Relaxed surfaces of RbN9Hf8 (P-3m1)

Miller indices refer to the conventional cell with roughly a = 3.2 Å, c = 25.2 Å. A slab's termination, or an adsorbate's site, needn't be the most stable one. Unless it was free, the lattice is the bulk crystal's, which may come from another functional.

A (0001) slab (16 Hf, 18 N and 2 Rb atoms), relaxed in r2SCAN:
36
Lattice="3.2094 0 0 0 5.5589 0 0 0 41.1531" pbc="T T F"
Rb 0 0.074 8.016
N 0 1.828 10.303
N 1.605 4.654 10.258
Hf 1.605 0.931 11.232
Hf 0 3.694 11.157
N 1.605 2.787 12.69
N 0 5.55 12.705
Hf 0 1.855 14.018
Hf 1.605 4.629 14.009
N 1.605 0.925 15.199
N 0 3.706 15.201
Hf 1.605 2.778 16.596
Hf 0 5.557 16.596
N 1.605 0.926 17.984
N 0 3.705 17.984
Hf 0 1.853 19.295
Hf 1.605 4.632 19.295
N 0 0 20.577
N 1.605 2.779 20.577
Hf 1.605 0.927 21.858
Hf 0 3.707 21.858
N 0 1.854 23.169
N 1.605 4.634 23.169
Hf 0 0.001 24.557
Hf 1.605 2.781 24.557
N 0 1.855 25.954
N 1.605 4.633 25.953
Hf 1.605 0.925 27.135
Hf 0 3.709 27.144
N 1.605 2.789 28.448
N 0 5.551 28.464
Hf 0 1.848 29.921
Hf 1.605 4.644 29.996
N 1.605 0.952 30.85
N 0 3.685 30.895
Rb 1.605 2.705 33.137

A (01-12) slab (32 Hf, 36 N and 4 Rb atoms), relaxed in r2SCAN with the first 42 atoms held:
72
Lattice="3.2094 0 0 0 25.8577 0 0 0 31.1818" pbc="T T F"
N 0 21.244 12.535
Hf 0 3.601 12.624
Hf 0 11.872 12.7
Hf 1.605 14.583 13.052
Hf 1.605 22.854 13.129
N 1.605 5.211 13.218
Hf 0 17.409 13.379
Hf 0 6.715 13.836
N 0 24.014 13.822
N 1.605 10.79 13.887
N 1.605 18.974 13.983
Rb 1.605 0.598 14.234
N 0 13.526 14.234
N 1.605 8.079 14.484
N 0 3.038 14.645
N 1.605 16.262 14.58
Hf 0 20.337 14.632
Hf 0 9.644 15.088
N 1.605 21.842 15.249
Hf 1.605 4.199 15.338
Hf 1.605 12.47 15.415
Hf 0 15.18 15.767
Hf 0 23.452 15.844
N 0 5.809 15.933
Hf 1.605 18.007 16.093
N 1.605 24.612 16.537
Hf 1.605 7.313 16.55
N 0 11.388 16.602
N 0 19.571 16.698
Rb 0 1.195 16.948
N 1.605 14.124 16.948
N 0 8.676 17.199
N 0 16.86 17.295
Hf 1.605 20.935 17.346
N 1.605 3.636 17.359
Hf 1.605 10.241 17.803
N 0 22.439 17.964
Hf 0 4.796 18.053
Hf 0 13.067 18.129
Hf 1.605 15.778 18.481
N 1.605 6.406 18.647
Hf 1.605 24.049 18.558
Hf 0 16.192 8.265
N 1.605 17.735 8.565
N 1.605 14.985 9.214
Hf 0 19.087 9.311
N 1.605 20.574 9.793
Hf 0 14.031 10.464
Hf 0 22.053 10.553
Hf 1.605 16.783 10.745
Rb 0 0.3 10.888
N 1.605 23.294 11.028
N 0 18.342 11.282
N 1.605 12.826 11.48
N 0 15.636 11.896
Hf 1.605 19.733 11.945
N 1.605 2.525 11.956
Hf 0 7.917 19.237
N 0 25.125 19.226
N 1.605 12.014 19.286
N 0 14.824 19.702
N 1.605 9.308 19.9
N 0 4.356 20.154
Rb 1.605 1.492 20.294
Hf 0 10.867 20.437
Hf 1.605 5.597 20.629
Hf 1.605 13.619 20.717
N 0 7.076 21.389
Hf 1.605 8.563 21.871
N 0 12.665 21.968
N 0 9.915 22.617
Hf 1.605 11.458 22.916

A (01-12) slab (48 Hf, 54 N and 6 Rb atoms), relaxed in r2SCAN with the first 42 atoms held:
108
Lattice="3.2094 0 0 0 25.8577 0 0 0 36.6107" pbc="T T F"
N 1.605 21.842 15.249
Hf 1.605 4.199 15.338
Hf 1.605 12.47 15.415
Hf 0 15.18 15.767
Hf 0 23.452 15.844
N 0 5.809 15.933
Hf 1.605 18.007 16.093
N 1.605 24.612 16.537
Hf 1.605 7.313 16.55
N 0 11.388 16.602
N 0 19.571 16.698
Rb 0 1.195 16.948
N 1.605 14.124 16.948
N 0 8.676 17.199
N 0 16.86 17.295
Hf 1.605 20.935 17.346
N 1.605 3.636 17.359
Hf 1.605 10.241 17.803
N 0 22.439 17.964
Hf 0 4.796 18.053
Hf 0 13.067 18.129
Hf 1.605 15.778 18.481
N 1.605 6.406 18.647
Hf 1.605 24.049 18.558
Hf 0 18.604 18.808
Hf 0 7.91 19.265
N 1.605 11.986 19.316
N 0 25.209 19.251
N 1.605 20.169 19.412
Rb 1.605 1.793 19.663
N 0 14.721 19.663
N 1.605 9.274 19.913
N 1.605 17.457 20.009
N 0 4.233 20.074
Hf 0 21.532 20.061
Hf 0 10.839 20.517
N 1.605 23.037 20.678
Hf 1.605 5.394 20.767
Hf 1.605 13.665 20.844
Hf 0 16.376 21.196
Hf 0 24.647 21.272
N 0 7.004 21.361
Hf 0 16.199 8.307
N 1.605 17.732 8.606
N 1.605 14.991 9.267
Hf 0 19.085 9.349
N 1.605 20.585 9.809
Hf 0 14.057 10.513
Hf 0 22.044 10.526
Rb 0 0.239 10.736
Hf 1.605 16.797 10.795
N 1.605 23.334 10.985
N 0 18.337 11.325
N 1.605 12.88 11.538
N 1.605 2.523 11.907
N 0 15.632 11.945
Hf 1.605 19.733 11.964
N 0 21.284 12.516
Hf 0 3.561 12.591
Hf 0 11.951 12.8
Hf 1.605 14.594 13.145
Hf 1.605 22.938 13.068
N 1.605 5.306 13.287
Hf 0 17.405 13.446
N 0 24.029 13.806
N 1.605 10.827 13.889
Rb 1.605 0.594 14.019
Hf 0 6.625 13.954
N 1.605 18.97 14.03
N 0 13.502 14.257
N 1.605 8.06 14.46
N 0 3.053 14.611
N 1.605 16.278 14.627
Hf 0 20.379 14.619
Hf 0 9.632 15.022
Hf 1.605 19.213 21.589
Hf 1.605 8.466 21.992
N 0 12.568 21.984
N 1.605 25.792 22
N 0 20.785 22.151
N 1.605 15.343 22.353
Rb 0 2.394 22.592
N 0 9.875 22.581
N 0 18.019 22.722
Hf 1.605 22.221 22.657
N 1.605 4.817 22.805
Hf 1.605 11.44 23.165
N 0 23.539 23.323
Hf 0 5.907 23.543
Hf 0 14.252 23.466
Hf 1.605 16.895 23.81
Hf 1.605 25.284 24.02
N 1.605 7.562 24.095
Hf 0 9.112 24.647
N 0 0.465 24.704
N 1.605 13.213 24.666
N 0 15.965 25.073
N 1.605 10.508 25.285
N 0 5.511 25.625
Hf 0 12.048 25.815
Rb 1.605 2.748 25.875
Hf 1.605 6.802 26.085
Hf 1.605 14.789 26.098
N 0 8.261 26.801
Hf 1.605 9.76 27.261
N 0 13.855 27.344
N 0 11.114 28.005
Hf 1.605 12.647 28.304

A (01-13) slab (32 Hf, 36 N and 4 Rb atoms), relaxed in r2SCAN with the first 39 atoms held:
72
Lattice="3.2094 0 0 -1.6047 26.5941 0 0 0 30.2777" pbc="T T F"
Hf 1.605 6.045 12.135
Hf 1.605 22.899 12.424
N 0 7.468 12.641
N 0 24.124 12.995
Hf 1.605 9.086 13.082
Hf 0 11.931 13.119
Rb 0 0 13.155
Hf 1.605 14.663 13.192
Hf 0 17.508 13.229
N 1.605 2.47 13.316
N 1.605 19.126 13.67
Hf 0 3.695 13.887
Hf 0 20.549 14.176
N 1.605 5.357 14.314
N 1.605 10.976 14.41
N 0 13.733 14.475
N 1.605 16.49 14.541
N 1.605 22.108 14.637
Hf 0 6.917 14.774
Hf 0 23.77 15.064
N 1.605 8.339 15.28
N 1.605 24.995 15.635
Hf 0 9.958 15.722
Rb 1.605 0.871 15.795
Hf 1.605 12.802 15.758
Hf 0 15.535 15.832
Hf 1.605 18.379 15.868
N 0 3.342 15.955
N 0 19.998 16.309
Hf 1.605 4.567 16.526
Hf 1.605 21.42 16.815
N 0 6.229 16.953
N 0 11.847 17.049
N 1.605 14.604 17.114
N 0 17.361 17.18
N 0 22.98 17.276
Hf 1.605 7.788 17.414
Hf 1.605 24.642 17.703
N 0 9.211 17.92
Hf 0 15.794 8.248
N 1.605 17.359 8.403
Hf 0 18.775 9.012
N 1.605 14.686 9.311
N 1.605 20.301 9.335
Hf 0 21.849 9.929
Rb 0 25.822 9.894
N 1.605 23.142 10.279
Hf 0 13.88 10.647
N 0 1.656 10.705
Hf 1.605 16.63 10.666
N 0 18.228 11.046
Hf 1.605 2.764 11.242
Hf 1.605 19.688 11.566
N 0 4.625 11.687
N 1.605 12.872 11.831
N 0 15.587 11.929
N 0 21.254 11.967
Hf 1.605 10.833 18.304
Hf 0 13.645 18.337
N 0 25.781 18.261
Hf 1.605 16.342 18.373
N 1.605 4.339 18.665
Hf 0 5.618 19.012
Rb 0 1.498 19.111
N 1.605 7.174 19.623
N 1.605 12.706 19.628
N 0 15.515 19.693
Hf 0 8.711 19.976
N 1.605 10.098 20.65
Hf 0 11.678 20.824
Hf 1.605 14.346 20.975
N 0 13.462 21.914

A (01-13) slab (48 Hf, 54 N and 6 Rb atoms), relaxed in r2SCAN with the first 39 atoms held:
108
Lattice="3.2094 0 0 -1.6047 26.5941 0 0 0 35.5563" pbc="T T F"
Hf 0 6.917 14.774
Hf 0 23.77 15.064
N 1.605 8.339 15.28
N 1.605 24.995 15.635
Hf 0 9.958 15.722
Rb 1.605 0.871 15.795
Hf 1.605 12.802 15.758
Hf 0 15.535 15.832
Hf 1.605 18.379 15.868
N 0 3.342 15.955
N 0 19.998 16.309
Hf 1.605 4.567 16.526
Hf 1.605 21.42 16.815
N 0 6.229 16.953
N 0 11.847 17.049
N 1.605 14.604 17.114
N 0 17.361 17.18
N 0 22.98 17.276
Hf 1.605 7.788 17.414
Hf 1.605 24.642 17.703
N 0 9.211 17.92
N 0 25.867 18.274
Rb 0 1.743 18.434
Hf 1.605 10.829 18.361
Hf 0 13.674 18.397
Hf 1.605 16.406 18.471
Hf 0 19.251 18.507
N 1.605 4.213 18.594
N 1.605 20.869 18.949
Hf 0 5.438 19.165
Hf 0 22.292 19.455
N 1.605 7.1 19.592
N 1.605 12.719 19.688
N 0 15.476 19.754
N 1.605 18.233 19.819
N 1.605 23.851 19.915
Hf 0 8.66 20.053
Hf 0 25.513 20.342
N 1.605 10.082 20.559
Hf 0 15.783 8.299
N 1.605 17.339 8.451
Hf 0 18.756 9.056
N 1.605 14.682 9.374
N 1.605 20.293 9.359
Rb 0 25.868 9.688
Hf 0 21.82 9.92
N 1.605 23.153 10.238
N 0 1.666 10.611
Hf 0 13.889 10.703
Hf 1.605 16.627 10.725
N 0 18.212 11.095
Hf 1.605 2.767 11.19
Hf 1.605 19.67 11.593
N 0 4.548 11.742
N 1.605 12.859 11.864
N 0 15.572 11.995
N 0 21.271 11.968
Hf 1.605 5.971 12.266
Hf 1.605 22.974 12.356
N 0 7.48 12.563
Rb 1.605 26.544 12.919
N 0 24.132 12.972
Hf 0 11.864 13.085
Hf 1.605 8.998 13.174
N 1.605 2.429 13.259
Hf 1.605 14.663 13.305
Hf 0 17.499 13.286
N 1.605 19.12 13.727
Hf 0 3.623 13.85
Hf 0 20.596 14.152
N 1.605 5.331 14.283
N 1.605 10.985 14.447
N 0 13.653 14.479
N 1.605 16.507 14.59
N 1.605 22.126 14.621
N 0 0.134 20.948
Hf 0 11.685 20.969
Hf 1.605 14.551 21.001
Hf 0 17.282 21.053
Hf 1.605 20.142 21.209
Rb 1.605 2.646 21.288
N 0 5.091 21.254
N 0 21.761 21.616
Hf 1.605 6.246 21.881
Hf 1.605 23.241 21.967
N 0 13.552 22.235
N 0 7.954 22.271
N 1.605 16.372 22.363
N 0 19.049 22.471
N 0 24.623 22.495
Hf 1.605 9.544 22.68
Hf 1.605 26.432 23.01
N 0 10.982 23.19
Hf 1.605 12.576 23.541
N 1.605 0.94 23.585
Hf 0 15.35 23.57
Hf 1.605 18.041 23.641
N 1.605 6.053 23.989
Hf 0 7.39 24.329
Rb 0 3.342 24.51
N 1.605 8.9 24.905
N 1.605 14.45 24.874
N 0 17.217 24.951
Hf 0 10.442 25.234
N 1.605 11.844 25.89
Hf 0 13.412 26.061
Hf 1.605 16.067 26.231
N 0 15.178 27.17

A (01-11) slab (32 Hf, 36 N and 4 Rb atoms), relaxed in r2SCAN with the first 41 atoms held:
72
Lattice="3.2094 0 0 -1.6047 25.4056 0 0 0 30.5838" pbc="T T F"
Hf 0 11.678 12.209
Hf 1.605 19.584 12.271
Rb 1.605 0.304 12.529
Hf 0 6.429 12.787
Hf 1.605 14.336 12.849
N 0 21.014 13.046
N 0 2.687 13.199
N 1.605 10.476 13.274
Hf 0 17.111 13.476
N 1.605 7.716 13.578
Hf 1.605 22.551 13.809
N 0 13.159 13.911
Hf 1.605 3.767 14.012
N 1.605 18.602 14.244
Hf 0 9.207 14.345
N 1.605 15.842 14.547
N 0 23.631 14.622
N 0 5.304 14.775
Hf 1.605 11.982 14.972
Hf 0 19.888 15.034
Rb 0 0.608 15.292
Hf 1.605 6.734 15.55
Hf 0 14.64 15.612
N 1.605 21.318 15.809
N 1.605 2.991 15.962
N 0 10.78 16.037
Hf 1.605 17.415 16.238
N 0 8.02 16.34
Hf 0 22.855 16.572
N 1.605 13.463 16.673
Hf 0 4.071 16.775
N 0 18.906 17.006
Hf 1.605 9.511 17.108
N 0 16.146 17.31
N 1.605 23.935 17.385
N 1.605 5.608 17.538
Hf 0 12.286 17.735
Hf 1.605 20.192 17.797
Rb 1.605 0.912 18.055
Hf 0 7.038 18.313
Hf 1.605 14.944 18.374
Hf 0 16.456 8.261
Rb 0 1.175 8.578
N 1.605 17.961 8.721
N 1.605 15.152 9.073
Hf 0 19.229 9.601
Hf 0 14.067 10.216
N 1.605 20.645 10.277
N 1.605 2.622 10.376
Hf 1.605 16.776 10.786
N 1.605 12.759 11.097
Hf 0 22.079 11.122
Hf 0 3.499 11.257
N 0 18.27 11.481
N 0 15.509 11.812
N 1.605 23.229 11.811
N 1.605 5.133 12.071
N 0 21.423 18.48
N 0 3.429 18.778
N 1.605 11.116 18.774
N 1.605 8.356 19.103
Hf 1.605 4.585 19.426
Hf 1.605 23.201 19.372
N 0 13.868 19.489
Hf 0 9.849 19.798
N 0 24.099 20.041
N 0 5.974 20.34
Hf 1.605 12.558 20.369
Hf 1.605 7.402 20.986
N 0 11.477 21.511
N 0 8.671 21.866
Hf 1.605 10.175 22.324

A (10-10) slab (32 Hf, 36 N and 4 Rb atoms), relaxed in r2SCAN with the first 36 atoms held:
72
Lattice="3.2094 0 0 0 25.2531 0 0 0 29.7973" pbc="T T F"
Hf 1.605 3.28 12.582
N 1.605 7.253 12.582
N 1.605 10.029 12.582
Hf 1.605 13.912 12.582
Hf 1.605 19.193 12.582
N 1.605 22.958 12.582
Rb 0 0 13.509
N 0 4.724 13.509
Hf 0 8.651 13.509
N 0 12.627 13.509
Hf 0 16.602 13.509
N 0 20.529 13.509
N 1.605 2.295 14.435
Hf 1.605 6.06 14.435
Hf 1.605 11.341 14.435
N 1.605 15.224 14.435
N 1.605 18 14.435
Hf 1.605 21.974 14.435
Hf 0 3.28 15.362
N 0 7.253 15.362
N 0 10.029 15.362
Hf 0 13.912 15.362
Hf 0 19.193 15.362
N 0 22.958 15.362
Rb 1.605 0 16.288
N 1.605 4.724 16.288
Hf 1.605 8.651 16.288
N 1.605 12.627 16.288
Hf 1.605 16.602 16.288
N 1.605 20.529 16.288
N 0 2.295 17.215
Hf 0 6.06 17.215
Hf 0 11.341 17.215
N 0 15.224 17.215
N 0 18 17.215
Hf 0 21.974 17.215
Hf 0 16.544 8.266
N 1.605 2.637 8.893
N 1.605 15.146 8.923
N 1.605 17.988 8.892
Rb 1.605 0.195 9.784
Hf 0 3.404 9.75
Hf 0 13.945 9.941
Hf 0 19.163 9.903
N 1.605 12.552 10.694
N 1.605 20.492 10.743
Hf 1.605 16.575 10.801
N 1.605 4.908 10.865
N 0 2.37 11.618
N 0 15.197 11.681
N 0 17.976 11.655
Hf 0 21.825 11.747
Hf 0 5.973 11.764
Hf 0 11.388 11.753
Hf 1.605 13.866 18.044
Hf 1.605 19.28 18.033
Hf 1.605 3.428 18.051
N 1.605 7.277 18.142
N 1.605 10.056 18.116
N 1.605 22.883 18.179
N 0 20.345 18.933
Hf 0 8.679 18.996
N 0 4.761 19.055
N 0 12.701 19.103
Hf 1.605 6.09 19.895
Hf 1.605 11.308 19.857
Hf 1.605 21.849 20.047
Rb 0 25.058 20.014
N 0 7.266 20.905
N 0 10.107 20.874
N 0 22.616 20.904
Hf 1.605 8.709 21.531
